Relaxed structures from a DFT study of an O vacancy holding one H in amorphous In-Ga-Sn oxide (In:Ga:Sn = 4:1:1)

They can include metastable forms and reference structures, such as a clean host or a free molecule. Learned potentials proposed many of the starting structures, and made any amorphous part.

A periodic cell (Ga10HIn40O94Sn10, charge +1), relaxed in r2SCAN:
155
Lattice="12.7366 0 0 0 12.7366 0 0 0 12.7366" pbc="T T T"
O 11.796 8.325 0.13
In 1.125 8.4 0.182
O 12.59 0.38 0.375
O 10.194 11.413 0.503
O 2.601 4.756 0.647
O 4.473 2.596 0.715
O 12.374 3.146 0.723
In 4.253 0.581 0.801
O 9.649 1.585 0.837
In 0.546 5.1 0.878
O 11.209 5.74 0.929
O 6.204 12.278 0.874
In 10.265 3.65 1.011
O 5.446 7.053 1.115
In 1.111 11.611 1.051
Ga 10.91 0.278 1.204
In 7.435 8.048 1.315
O 2.157 9.733 1.389
O 8.182 4.446 1.512
O 9.543 8.306 1.656
O 4.678 10.091 1.742
In 6.521 2.987 1.764
O 0.767 7.061 1.927
O 12.308 10.63 2.103
In 11.374 7.405 2.262
In 10.197 10.17 2.268
O 2.235 1.687 2.446
In 3.062 3.825 2.478
O 5.184 4.374 2.642
In 0.201 2.262 2.694
Sn 5.997 11.283 2.71
O 4.745 0.334 2.841
O 0.876 4.308 2.819
O 7.247 9.649 2.787
O 11.66 0.692 2.88
Sn 5.159 6.334 3.033
Ga 3.307 9.956 3.034
O 10.488 3.736 3.083
O 7.23 6.756 3.21
O 2.243 11.594 3.201
O 3.186 5.915 3.288
In 8.801 5.119 3.394
Ga 1.744 6.976 3.541
O 9.772 11.52 3.669
O 6.645 2.59 3.816
In 0.506 10.048 3.844
Sn 3.119 0.569 3.938
O 10.493 6.301 3.882
O 2.148 8.756 3.933
O 11.527 8.802 3.911
O 7.188 12.189 3.979
O 4.704 10.561 4.235
In 11.951 4.673 4.275
O 3.628 2.864 4.41
O 4.868 7.845 4.357
In 6.894 8.503 4.548
In 11.224 12.527 4.749
O 0.267 2.833 4.845
Ga 5.338 3.534 4.789
O 0.511 6.365 4.827
In 6.665 1.027 5.166
O 5.418 5.309 5.235
O 8.253 4.697 5.322
In 8.52 11.11 5.289
O 0.182 11.453 5.278
O 8.823 8.915 5.395
In 10.54 7.705 5.456
O 2.068 0.95 5.561
O 10.479 1.397 5.748
O 4.69 0.154 5.756
In 2.105 3.169 5.831
O 6.756 10.139 6.111
Ga 6.985 5.625 6.24
Sn 4.85 10.851 6.241
O 11.298 4.43 6.262
In 4.287 7.191 6.326
O 5.678 2.506 6.446
O 2.789 10.802 6.35
O 10.302 11.333 6.39
O 2.485 5.155 6.493
O 6.597 7.405 6.504
O 7.829 0.085 6.604
In 12.02 2.444 6.751
Ga 9.53 4.502 6.794
Sn 0.873 6.404 6.842
O 9.314 6.514 6.798
O 2.218 7.869 6.824
Sn 1.371 12.184 6.753
O 8.644 2.832 7.118
Ga 9.352 1.109 7.164
O 11.876 7.359 7.177
O 4.466 9.149 7.408
O 12.546 0.387 7.528
In 7.917 8.765 7.47
Sn 4.575 1.074 7.675
O 1.097 3.027 7.659
Ga 2.455 9.477 7.679
In 11.319 10.388 7.847
O 6.935 4.923 7.948
O 0.716 10.461 7.948
O 9.939 8.888 8.114
O 5.304 11.696 8.098
O 2.756 0.233 8.175
O 4.456 6.318 8.189
In 7.103 2.966 8.448
O 10.859 2.25 8.475
O 3.706 2.795 8.52
In 3.076 4.854 8.613
Sn 10.234 6.923 8.567
O 9.319 0.072 8.723
O 9.95 4.908 8.681
O 1.135 5.816 8.787
O 6.13 1.251 8.943
In 7.334 12.166 8.877
In 1.839 1.843 9.178
O 7.237 9.947 9.226
In 6.181 6.266 9.309
O 8.13 7.283 9.253
In 11.294 0.395 9.411
In 4.957 9.87 9.415
O 2.809 9.976 9.46
O 11.563 11.043 9.866
Sn 10.322 3.453 10.026
In 1.117 11.133 10.042
O 0.571 0.457 10.207
O 8.326 2.938 10.199
O 11.383 6.708 10.219
Ga 0.116 5.543 10.279
O 12.301 3.804 10.49
O 5.711 8.02 10.506
O 3.369 5.279 10.68
Sn 7.786 8.572 10.828
O 7.674 12.373 11.026
O 10.696 1.641 11.077
O 9.757 8.807 11.079
O 2.086 2.414 11.178
O 5.955 5.238 11.158
O 5.087 10.865 11.257
H 0.753 6.026 11.723
In 8.556 1.374 11.755
In 0.092 1.97 11.776
O 9.796 4.54 11.765
In 11.162 10.166 11.815
In 3.539 3.645 11.894
In 4.505 6.72 11.918
O 0.619 10.34 11.901
In 7.71 4.657 12.042
O 3.024 8.172 12.041
In 10.306 6.925 12.095
Ga 6.677 11.308 12.122
O 8.127 6.922 12.228
O 7.307 9.608 12.491
O 7.102 2.653 12.58
In 3.718 10.087 12.624
O 2.888 12.082 12.719

A periodic cell (Ga10HIn40O94Sn10, charge +1), relaxed in HSE06:
155
Lattice="12.7366 0 0 0 12.7366 0 0 0 12.7366" pbc="T T T"
O 2.897 12.07 0.002
O 11.805 8.336 0.12
In 1.129 8.391 0.181
O 12.602 0.385 0.367
O 10.225 11.418 0.483
O 4.495 2.543 0.65
O 12.343 3.146 0.723
O 2.52 4.688 0.672
In 4.29 0.546 0.785
O 9.654 1.589 0.811
In 0.495 5.099 0.893
O 11.183 5.764 0.917
O 6.197 12.242 0.901
In 10.244 3.65 1.013
In 1.098 11.596 1.023
O 5.47 7.064 1.112
Ga 10.919 0.295 1.177
In 7.447 8.065 1.322
O 2.137 9.734 1.377
O 8.182 4.461 1.544
O 9.548 8.344 1.689
In 6.483 3.025 1.754
O 4.645 10.099 1.763
O 0.743 7.066 1.931
O 12.307 10.636 2.109
In 10.214 10.2 2.243
In 11.359 7.414 2.266
O 2.178 1.748 2.458
In 3.006 3.883 2.531
O 5.135 4.404 2.571
In 0.146 2.294 2.705
Sn 5.966 11.264 2.74
O 4.691 0.319 2.846
O 0.823 4.336 2.835
O 7.198 9.631 2.798
O 11.638 0.702 2.866
Sn 5.165 6.342 3.027
Ga 3.279 9.979 3.045
O 10.508 3.758 3.074
O 7.23 6.757 3.21
O 2.207 11.605 3.171
O 3.182 5.964 3.262
In 8.818 5.129 3.406
Ga 1.723 6.995 3.544
O 9.763 11.502 3.669
O 6.573 2.578 3.793
In 0.484 10.055 3.848
Sn 3.039 0.587 3.87
O 10.503 6.308 3.89
O 2.123 8.777 3.926
O 11.551 8.782 3.931
O 7.171 12.181 3.97
In 11.951 4.684 4.303
O 4.673 10.571 4.258
O 3.592 2.912 4.414
O 4.891 7.824 4.383
In 6.908 8.485 4.556
In 11.214 12.515 4.729
Ga 5.311 3.519 4.816
O 0.273 2.827 4.853
O 0.543 6.349 4.857
In 6.653 1.022 5.152
O 5.43 5.299 5.207
O 0.203 11.493 5.247
O 8.259 4.698 5.318
In 8.513 11.106 5.282
O 8.823 8.905 5.402
In 10.547 7.707 5.467
O 2.125 0.936 5.561
O 4.751 0.137 5.826
O 10.493 1.367 5.751
In 2.093 3.158 5.856
O 6.759 10.127 6.107
Ga 6.977 5.608 6.23
O 11.281 4.39 6.256
Sn 4.865 10.859 6.265
O 5.667 2.506 6.433
In 4.323 7.226 6.355
O 2.801 10.81 6.376
O 10.315 11.297 6.356
O 2.478 5.124 6.54
O 6.622 7.393 6.521
O 7.84 0.086 6.564
In 12.01 2.424 6.748
Sn 1.381 12.184 6.745
Ga 9.527 4.491 6.793
O 9.338 6.501 6.792
Sn 0.912 6.4 6.865
O 2.247 7.862 6.853
Ga 9.347 1.094 7.149
O 8.648 2.818 7.106
O 11.893 7.296 7.176
O 4.476 9.16 7.421
O 12.555 0.365 7.524
In 7.94 8.769 7.47
Sn 4.579 1.085 7.671
O 1.074 2.981 7.655
Ga 2.459 9.486 7.687
In 11.308 10.409 7.849
O 6.938 4.907 7.938
O 0.708 10.457 7.936
O 9.975 8.863 8.079
O 5.332 11.664 8.143
O 2.771 0.24 8.162
O 4.49 6.304 8.188
In 7.126 2.961 8.443
O 10.857 2.237 8.474
O 3.688 2.793 8.502
Sn 10.249 6.904 8.549
In 3.113 4.858 8.644
O 9.324 0.037 8.694
O 9.944 4.897 8.683
O 1.164 5.802 8.811
O 6.139 1.254 8.906
In 7.338 12.167 8.898
In 1.836 1.825 9.166
O 7.277 9.946 9.231
In 6.226 6.28 9.288
O 8.159 7.294 9.251
In 11.293 0.398 9.405
In 4.963 9.885 9.428
O 2.807 9.988 9.46
O 11.557 11.05 9.854
Sn 10.315 3.439 10.02
In 1.107 11.129 10.024
O 0.572 0.443 10.194
O 8.348 2.882 10.167
O 11.375 6.698 10.207
Ga 0.108 5.537 10.276
O 12.271 3.812 10.496
O 5.738 8.038 10.481
O 3.448 5.245 10.715
Sn 7.807 8.582 10.819
O 7.646 12.403 11.045
O 10.705 1.631 11.065
O 2.037 2.433 11.146
O 6.039 5.318 11.145
O 9.769 8.823 11.073
O 5.091 10.839 11.285
H 0.744 6.024 11.729
In 8.542 1.402 11.753
In 0.072 1.975 11.77
O 9.776 4.505 11.767
In 11.174 10.169 11.798
In 3.474 3.618 11.934
In 4.556 6.74 11.896
O 0.617 10.333 11.877
In 7.725 4.715 12.096
In 10.328 6.951 12.079
O 3.042 8.158 12.068
Ga 6.681 11.301 12.135
O 8.171 6.953 12.246
O 7.331 9.608 12.48
O 7.135 2.711 12.597
In 3.713 10.077 12.642

A periodic cell (Ga10In40O95Sn10), relaxed in r2SCAN:
155
Lattice="12.7366 0 0 0 12.7366 0 0 0 12.7366" pbc="T T T"
In 1.128 8.194 0.01
O 11.745 8.37 0.207
O 12.499 0.286 0.312
O 3.198 5.156 0.385
O 10.166 11.401 0.513
In 3.379 0.911 0.847
O 9.552 1.602 0.815
O 12.246 3.156 0.766
In 0.517 5.089 0.767
O 4.497 2.669 0.907
In 10.186 3.673 1.017
O 11.128 5.738 0.964
In 0.953 11.414 0.97
O 6.626 12.247 0.992
Ga 10.845 0.313 1.174
O 5.556 7.13 1.347
O 2.083 9.605 1.33
In 7.452 8.12 1.379
O 8.143 4.43 1.521
In 6.526 2.847 1.715
O 9.518 8.32 1.718
O 4.666 10.059 1.711
O 0.745 6.983 1.922
In 3.285 3.973 2.306
In 11.384 7.43 2.258
In 10.154 10.194 2.282
O 12.237 10.714 2.257
O 2.131 1.377 2.502
O 1.197 4.206 2.529
O 4.611 0.228 2.612
Sn 5.984 11.321 2.639
In 0.257 2.267 2.653
O 5.375 4.412 2.726
O 11.579 0.791 2.848
O 7.22 9.654 2.848
Ga 3.308 9.874 2.997
O 10.445 3.758 3.103
O 3.263 5.96 3.215
Sn 5.254 6.332 3.234
O 2.227 11.426 3.282
In 8.753 5.122 3.422
O 7.29 6.782 3.381
Ga 1.758 6.933 3.484
O 6.745 2.517 3.733
O 9.733 11.526 3.71
O 10.455 6.321 3.879
O 2.161 8.687 3.929
O 11.549 8.79 3.948
In 0.543 10.024 3.908
Sn 3.17 0.391 3.966
O 7.124 12.094 4.063
O 3.695 2.844 4.239
In 11.9 4.708 4.248
O 4.703 10.526 4.215
O 4.859 7.843 4.511
In 6.867 8.556 4.618
O 0.325 2.964 4.743
Ga 5.411 3.489 4.693
In 11.249 12.519 4.676
O 0.502 6.321 4.761
In 6.792 1.016 5.132
O 5.406 5.262 5.275
O 0.156 11.443 5.345
O 8.208 4.698 5.371
In 8.535 11.097 5.356
O 2.029 0.928 5.495
In 10.51 7.71 5.453
O 8.811 8.928 5.469
O 4.675 0.123 5.644
In 2.235 3.167 5.734
O 10.563 1.371 5.763
O 11.258 4.468 6.218
O 6.75 10.119 6.175
Sn 4.843 10.806 6.216
O 5.875 2.462 6.327
O 2.513 5.305 6.333
Ga 6.944 5.621 6.309
In 4.205 7.168 6.443
O 2.789 10.81 6.377
O 10.335 11.383 6.439
O 7.878 0.078 6.648
O 6.527 7.382 6.63
In 12.038 2.533 6.689
Ga 9.517 4.518 6.795
Sn 0.852 6.452 6.797
O 9.273 6.535 6.818
Sn 1.385 12.206 6.761
O 2.153 7.956 6.852
O 8.711 2.813 7.096
O 11.843 7.373 7.148
Ga 9.428 1.088 7.182
Sn 4.579 1.045 7.515
O 3.526 2.756 7.468
In 7.891 8.739 7.531
O 4.438 9.15 7.479
O 0.003 0.601 7.627
O 1.028 3.31 7.553
Ga 2.442 9.528 7.751
In 11.306 10.414 7.916
O 6.818 4.913 8.026
O 0.715 10.556 8.017
O 5.319 11.727 8.026
O 2.78 0.241 8.206
O 9.928 8.908 8.175
O 4.285 6.264 8.348
In 7.132 2.934 8.373
In 2.949 4.699 8.357
O 10.929 2.307 8.479
Sn 10.204 6.93 8.582
O 9.948 4.911 8.671
O 1.149 5.893 8.742
O 9.348 0.113 8.769
O 6.011 1.319 8.911
In 1.745 1.927 8.92
In 7.321 12.213 8.874
O 7.23 9.971 9.241
O 8.1 7.254 9.284
In 6.059 6.275 9.39
In 11.338 0.489 9.459
In 4.972 9.895 9.47
O 2.827 10.062 9.51
O 11.583 11.165 9.903
O 2.85 3.455 9.993
Sn 10.341 3.485 10.047
O 8.351 2.894 10.118
In 1.183 11.269 10.117
Ga 0.143 5.602 10.248
O 11.357 6.715 10.205
O 0.7 0.65 10.254
O 12.343 3.849 10.549
O 5.729 8.021 10.546
Sn 7.754 8.565 10.843
O 7.64 12.405 10.991
O 10.717 1.696 11.109
O 9.732 8.78 11.094
O 5.593 5.189 11.254
O 5.123 10.903 11.301
In 8.505 1.413 11.71
O 9.705 4.568 11.741
O 0.868 6.221 11.817
O 0.565 10.234 11.819
In 11.123 10.158 11.81
In 0.147 1.992 11.871
In 3.676 3.595 11.851
O 3.13 8.204 11.968
In 7.599 4.743 12.1
In 10.311 6.91 12.104
O 8.064 6.889 12.242
Ga 6.716 11.343 12.185
O 2.15 2.267 12.432
In 4.472 6.719 12.362
O 7.026 2.736 12.472
O 7.325 9.6 12.5
In 3.691 10.121 12.615
O 2.688 11.99 12.616

A periodic cell (Ga10In40O95Sn10), relaxed in HSE06:
155
Lattice="12.7366 0 0 0 12.7366 0 0 0 12.7366" pbc="T T T"
In 1.134 8.174 0.028
O 11.75 8.38 0.21
O 12.493 0.279 0.314
O 3.289 5.155 0.331
O 10.194 11.402 0.514
O 9.54 1.601 0.796
O 12.202 3.147 0.776
In 0.421 5.085 0.78
In 3.345 0.904 0.887
O 4.465 2.648 0.898
In 0.931 11.394 0.948
In 10.153 3.667 1.028
O 11.084 5.762 0.958
O 6.583 12.208 1.006
Ga 10.843 0.331 1.169
O 5.598 7.138 1.345
O 2.05 9.595 1.326
In 7.469 8.156 1.37
O 8.143 4.452 1.539
In 6.501 2.885 1.699
O 4.634 10.036 1.742
O 9.522 8.364 1.755
O 0.708 6.959 1.937
In 3.31 4.032 2.275
In 11.364 7.438 2.268
In 10.187 10.222 2.279
O 12.249 10.733 2.282
O 1.241 4.169 2.446
O 2.073 1.274 2.522
O 4.58 0.195 2.639
In 0.265 2.269 2.654
O 5.376 4.442 2.688
Sn 5.958 11.297 2.652
O 11.559 0.816 2.845
O 7.177 9.634 2.857
Ga 3.305 9.844 3.038
O 10.437 3.798 3.101
O 3.276 6.005 3.164
Sn 5.27 6.345 3.231
O 2.23 11.37 3.34
In 8.753 5.146 3.435
O 7.291 6.786 3.403
Ga 1.741 6.916 3.485
O 6.691 2.498 3.697
O 9.737 11.516 3.722
O 10.457 6.335 3.894
O 2.137 8.666 3.929
In 0.54 10.023 3.924
Sn 3.139 0.334 3.973
O 11.572 8.777 3.965
O 7.117 12.072 4.051
O 3.665 2.896 4.205
O 4.703 10.506 4.247
In 11.866 4.707 4.288
O 4.873 7.821 4.541
In 6.87 8.551 4.63
O 0.327 2.987 4.726
Ga 5.386 3.474 4.683
In 11.247 12.524 4.663
O 0.519 6.277 4.775
In 6.771 0.999 5.092
O 5.419 5.246 5.246
O 0.158 11.467 5.336
O 8.221 4.707 5.376
In 8.532 11.093 5.354
O 2.043 0.926 5.496
In 10.515 7.719 5.465
O 8.811 8.926 5.478
O 4.672 0.106 5.652
In 2.234 3.173 5.719
O 10.591 1.36 5.776
O 11.247 4.437 6.236
O 6.752 10.111 6.179
Sn 4.852 10.809 6.237
O 5.868 2.44 6.283
O 2.509 5.3 6.349
Ga 6.93 5.605 6.299
O 2.795 10.821 6.401
O 10.331 11.377 6.43
In 4.223 7.194 6.474
O 7.878 0.085 6.603
In 12.044 2.526 6.702
O 6.545 7.37 6.65
Ga 9.514 4.518 6.81
Sn 0.878 6.449 6.809
O 9.303 6.531 6.821
Sn 1.386 12.21 6.758
O 2.169 7.952 6.883
O 8.717 2.81 7.103
O 11.862 7.331 7.139
Ga 9.412 1.08 7.152
O 3.548 2.78 7.429
Sn 4.584 1.072 7.483
O 1.044 3.275 7.54
In 7.91 8.742 7.532
O 4.442 9.164 7.492
O 0.015 0.595 7.633
Ga 2.441 9.541 7.759
In 11.293 10.437 7.917
O 6.83 4.904 8.02
O 0.702 10.562 8.01
O 5.334 11.725 8.036
O 9.962 8.893 8.145
O 2.799 0.268 8.176
In 2.969 4.682 8.349
O 4.313 6.234 8.337
In 7.156 2.939 8.386
O 10.952 2.318 8.494
Sn 10.221 6.922 8.573
O 9.338 0.117 8.742
O 9.942 4.912 8.688
O 1.16 5.86 8.749
O 6.018 1.33 8.864
In 1.74 1.907 8.913
In 7.319 12.226 8.877
O 7.264 9.992 9.231
O 8.131 7.274 9.279
In 6.095 6.297 9.367
In 11.324 0.5 9.451
In 4.976 9.916 9.475
O 2.82 10.085 9.508
O 11.567 11.183 9.89
O 2.886 3.41 9.969
O 8.377 2.854 10.102
Sn 10.342 3.482 10.054
In 1.158 11.265 10.098
O 0.699 0.644 10.248
O 11.358 6.712 10.201
Ga 0.147 5.601 10.256
O 5.763 8.062 10.49
O 12.33 3.86 10.571
Sn 7.772 8.589 10.825
O 7.603 12.439 10.997
O 10.725 1.691 11.104
O 9.746 8.806 11.081
O 5.707 5.285 11.235
O 5.105 10.881 11.319
In 8.481 1.44 11.71
O 9.688 4.541 11.747
O 0.852 6.202 11.847
O 0.551 10.239 11.798
In 11.127 10.168 11.802
In 0.111 1.979 11.875
In 3.588 3.548 11.859
O 3.151 8.189 12.008
In 7.615 4.797 12.132
In 10.325 6.943 12.091
O 8.113 6.932 12.248
Ga 6.698 11.347 12.182
O 2.101 2.236 12.447
In 4.523 6.72 12.356
O 7.036 2.785 12.479
O 7.339 9.613 12.477
In 3.681 10.111 12.646
O 2.693 11.975 12.671

A periodic cell (Ga10In40O95Sn10), relaxed in r2SCAN:
155
Lattice="12.7366 0 0 0 12.7366 0 0 0 12.7366" pbc="T T T"
In 1.091 8.242 0.053
O 11.699 8.438 0.245
O 12.583 0.367 0.355
O 10.171 11.444 0.49
O 4.504 2.55 0.7
O 12.366 3.156 0.73
O 2.638 4.719 0.693
In 4.21 0.553 0.793
O 9.645 1.608 0.827
In 0.54 5.133 0.855
O 6.174 12.274 0.875
In 10.262 3.677 1.023
O 11.115 5.756 0.986
In 1.061 11.531 0.996
O 5.448 7.041 1.119
Ga 10.907 0.3 1.194
In 7.417 8.056 1.318
O 2.085 9.654 1.337
O 8.16 4.458 1.526
In 6.501 2.987 1.746
O 4.626 10.099 1.718
O 9.474 8.322 1.77
O 0.72 7.07 1.974
In 10.186 10.188 2.243
O 12.258 10.733 2.166
In 11.347 7.427 2.28
O 2.221 1.692 2.454
In 3.035 3.836 2.522
In 0.192 2.285 2.691
O 5.171 4.368 2.658
Sn 5.947 11.276 2.707
O 4.709 0.322 2.835
O 0.855 4.326 2.817
O 7.177 9.645 2.787
O 11.623 0.744 2.872
Sn 5.144 6.332 3.036
Ga 3.258 9.934 2.992
O 10.469 3.741 3.102
O 7.209 6.75 3.228
O 2.212 11.573 3.166
O 3.173 5.926 3.314
In 8.798 5.139 3.397
Ga 1.713 6.981 3.542
O 9.736 11.541 3.644
O 6.631 2.578 3.799
In 0.493 10.05 3.845
Sn 3.081 0.542 3.926
O 10.483 6.312 3.912
O 2.134 8.759 3.944
O 11.52 8.821 3.939
O 7.15 12.182 3.966
O 4.651 10.561 4.22
In 11.943 4.688 4.273
O 3.618 2.869 4.425
O 4.852 7.842 4.364
In 6.876 8.496 4.545
In 11.209 12.526 4.71
O 0.271 2.847 4.849
Ga 5.337 3.537 4.777
O 0.508 6.358 4.85
In 6.638 1.021 5.15
O 5.411 5.308 5.244
O 8.235 4.682 5.318
In 8.496 11.11 5.261
O 0.165 11.465 5.274
O 8.798 8.925 5.384
In 10.526 7.726 5.468
O 2.045 0.943 5.55
O 4.665 0.151 5.743
O 10.477 1.394 5.734
In 2.105 3.17 5.847
O 6.728 10.143 6.095
Ga 6.984 5.631 6.239
Sn 4.823 10.85 6.225
O 11.285 4.426 6.259
In 4.268 7.183 6.323
O 2.764 10.805 6.346
O 5.675 2.497 6.434
O 10.274 11.355 6.365
O 2.485 5.157 6.506
O 6.583 7.408 6.512
O 7.807 0.079 6.587
In 12.009 2.445 6.741
Ga 9.52 4.495 6.785
O 9.286 6.513 6.78
O 2.203 7.873 6.826
Sn 1.35 12.187 6.752
Sn 0.863 6.402 6.857
Ga 9.336 1.087 7.129
O 8.646 2.816 7.107
O 11.858 7.345 7.178
O 4.45 9.156 7.404
O 12.521 0.381 7.526
In 7.894 8.789 7.463
Sn 4.568 1.074 7.663
O 1.082 3.022 7.661
Ga 2.44 9.48 7.676
In 11.287 10.428 7.838
O 6.919 4.916 7.943
O 0.691 10.461 7.942
O 9.928 8.899 8.059
O 5.29 11.707 8.082
O 2.741 0.237 8.165
O 4.446 6.332 8.194
O 10.883 2.281 8.486
O 3.689 2.792 8.485
In 7.122 2.964 8.455
Sn 10.201 6.929 8.549
In 3.072 4.859 8.621
O 9.312 0.084 8.706
O 9.915 4.912 8.668
O 1.139 5.832 8.793
O 6.121 1.26 8.938
In 7.323 12.178 8.88
In 1.835 1.847 9.18
O 8.125 7.306 9.236
O 7.234 9.973 9.216
In 6.183 6.28 9.294
In 11.285 0.425 9.411
In 4.947 9.879 9.414
O 2.798 9.996 9.446
O 11.533 11.073 9.853
Sn 10.349 3.489 10.03
In 1.095 11.139 10.027
O 0.565 0.463 10.201
O 8.356 2.925 10.178
O 11.33 6.739 10.187
Ga 0.123 5.638 10.31
O 12.317 3.873 10.521
O 5.727 8.042 10.481
O 3.443 5.224 10.668
Sn 7.785 8.582 10.828
O 7.666 12.396 11.029
O 10.714 1.667 11.079
O 9.747 8.839 11.053
O 2.09 2.391 11.185
O 6.003 5.291 11.156
O 5.073 10.891 11.246
In 8.558 1.404 11.745
In 0.09 1.99 11.784
O 9.797 4.544 11.763
In 11.136 10.193 11.806
In 3.525 3.627 11.929
O 0.72 6.325 11.885
In 4.51 6.714 11.905
O 0.593 10.285 11.85
O 3.088 8.19 11.982
In 7.729 4.708 12.072
In 10.357 6.959 12.103
Ga 6.66 11.322 12.117
O 8.157 6.955 12.237
O 7.296 9.624 12.487
O 7.114 2.695 12.563
In 3.678 10.076 12.595
O 2.845 12.061 12.7

A periodic cell (Ga10HIn40O94Sn10, net moment 1 μB), relaxed in r2SCAN:
155
Lattice="12.7366 0 0 0 12.7366 0 0 0 12.7366" pbc="T T T"
In 1.177 8.519 0.131
O 11.85 8.465 0.111
O 3.053 5.237 0.241
O 12.469 0.325 0.336
O 10.21 11.367 0.586
O 12.274 3.205 0.744
In 3.456 0.992 0.827
O 4.539 2.752 0.834
In 0.647 5.085 0.767
O 9.539 1.602 0.858
O 11.237 5.773 0.939
In 10.21 3.683 1.017
O 6.708 12.309 0.956
In 1.073 11.649 1.111
Ga 10.818 0.304 1.226
O 5.582 7.13 1.334
In 7.511 8.127 1.438
O 2.205 9.81 1.404
O 8.148 4.435 1.541
O 0.938 7.037 1.636
O 9.665 8.194 1.634
In 6.578 2.801 1.721
O 4.772 10.105 1.717
In 3.38 4.008 2.212
In 10.339 10.069 2.305
O 12.381 10.746 2.309
O 2.021 1.118 2.414
O 1.346 4.101 2.448
In 11.544 7.237 2.489
O 4.659 0.268 2.602
Sn 6.079 11.388 2.623
In 0.283 2.283 2.661
O 5.432 4.401 2.675
O 11.576 0.836 2.863
O 7.316 9.701 2.86
Ga 3.421 9.892 3.043
O 10.454 3.822 3.089
O 3.311 5.958 3.092
Sn 5.291 6.313 3.233
Ga 1.808 6.922 3.343
O 7.289 6.835 3.372
In 8.709 5.111 3.452
O 2.38 11.401 3.47
O 9.744 11.511 3.586
O 6.771 2.489 3.738
O 2.214 8.654 3.882
Sn 3.212 0.46 3.979
O 10.308 6.335 4.009
O 11.509 8.846 3.953
In 0.626 10.012 3.982
O 3.71 2.777 4.15
O 0.229 6.416 4.082
O 7.173 12.169 4.084
O 4.896 10.429 4.224
In 11.847 4.721 4.365
O 4.79 7.798 4.504
In 6.729 8.624 4.603
In 11.252 12.459 4.62
O 0.348 3.008 4.739
Ga 5.422 3.465 4.664
In 6.914 1.07 5.228
O 5.456 5.245 5.187
In 8.556 11.034 5.248
O 0.223 11.53 5.299
O 8.117 4.628 5.366
O 8.707 8.859 5.437
O 2.084 0.999 5.53
In 10.436 7.75 5.521
O 4.732 0.12 5.635
In 2.279 3.28 5.7
O 10.606 1.249 5.812
O 11.102 4.322 6.226
O 2.734 5.319 6.202
O 6.786 10.16 6.206
Sn 4.886 10.829 6.21
O 10.421 11.053 6.201
O 5.827 2.472 6.32
Ga 6.933 5.661 6.311
O 2.84 10.886 6.322
In 4.045 7.06 6.409
O 7.935 0.031 6.729
In 12.063 2.522 6.681
O 6.402 7.381 6.65
Ga 9.398 4.433 6.788
Sn 1.388 12.249 6.76
O 9.087 6.467 6.861
O 8.592 2.714 7.038
O 2.003 8.077 7.015
O 11.603 7.149 7.245
Ga 9.486 1.085 7.257
O 4.438 9.158 7.436
Sn 4.534 1.025 7.498
O 3.48 2.723 7.497
In 7.784 8.704 7.508
O 1.012 3.422 7.556
O 0.072 0.712 7.665
Ga 2.56 9.696 7.745
O 6.708 4.913 8.024
O 0.79 10.672 8.048
O 5.321 11.698 8.043
In 10.802 10.636 8.118
O 2.78 0.212 8.25
In 2.708 4.826 8.242
Sn 0.492 7.695 8.217
O 9.775 8.844 8.216
In 7.021 2.934 8.335
O 10.777 2.194 8.423
O 4.127 6.351 8.427
O 9.583 12.463 8.636
O 9.804 4.803 8.697
Sn 9.976 6.824 8.662
In 7.321 12.199 8.849
O 5.973 1.28 8.889
In 1.787 1.983 8.877
O 1.08 6.005 9.091
O 7.208 9.927 9.264
In 5.922 6.258 9.398
O 7.996 7.178 9.373
In 11.452 0.506 9.494
In 4.998 9.885 9.479
O 2.894 10.072 9.556
O 2.732 3.607 9.946
O 8.299 2.626 10.008
Sn 10.197 3.354 10.045
O 11.647 11.161 9.954
In 1.266 11.323 10.106
O 0.754 0.703 10.27
O 11.227 6.625 10.288
Ga 12.659 5.412 10.371
O 12.229 3.664 10.457
O 5.684 8.001 10.62
Sn 7.734 8.554 10.879
O 7.715 12.356 10.946
O 10.662 1.598 11.112
O 9.714 8.858 11.123
O 5.544 5.18 11.299
O 5.183 10.928 11.299
In 3.685 3.669 11.749
In 8.484 1.372 11.772
O 9.614 4.394 11.756
H 0.689 5.842 11.757
In 11.186 10.247 11.834
In 0.178 1.989 11.896
O 0.649 10.432 11.891
O 3.083 8.289 12.006
In 7.562 4.787 12.188
Ga 6.777 11.337 12.178
O 8.078 6.899 12.29
In 10.29 7.116 12.301
O 2.188 2.332 12.414
In 4.456 6.801 12.363
O 7.036 2.743 12.467
O 7.324 9.589 12.54
In 3.761 10.224 12.639
O 2.767 12.087 12.604
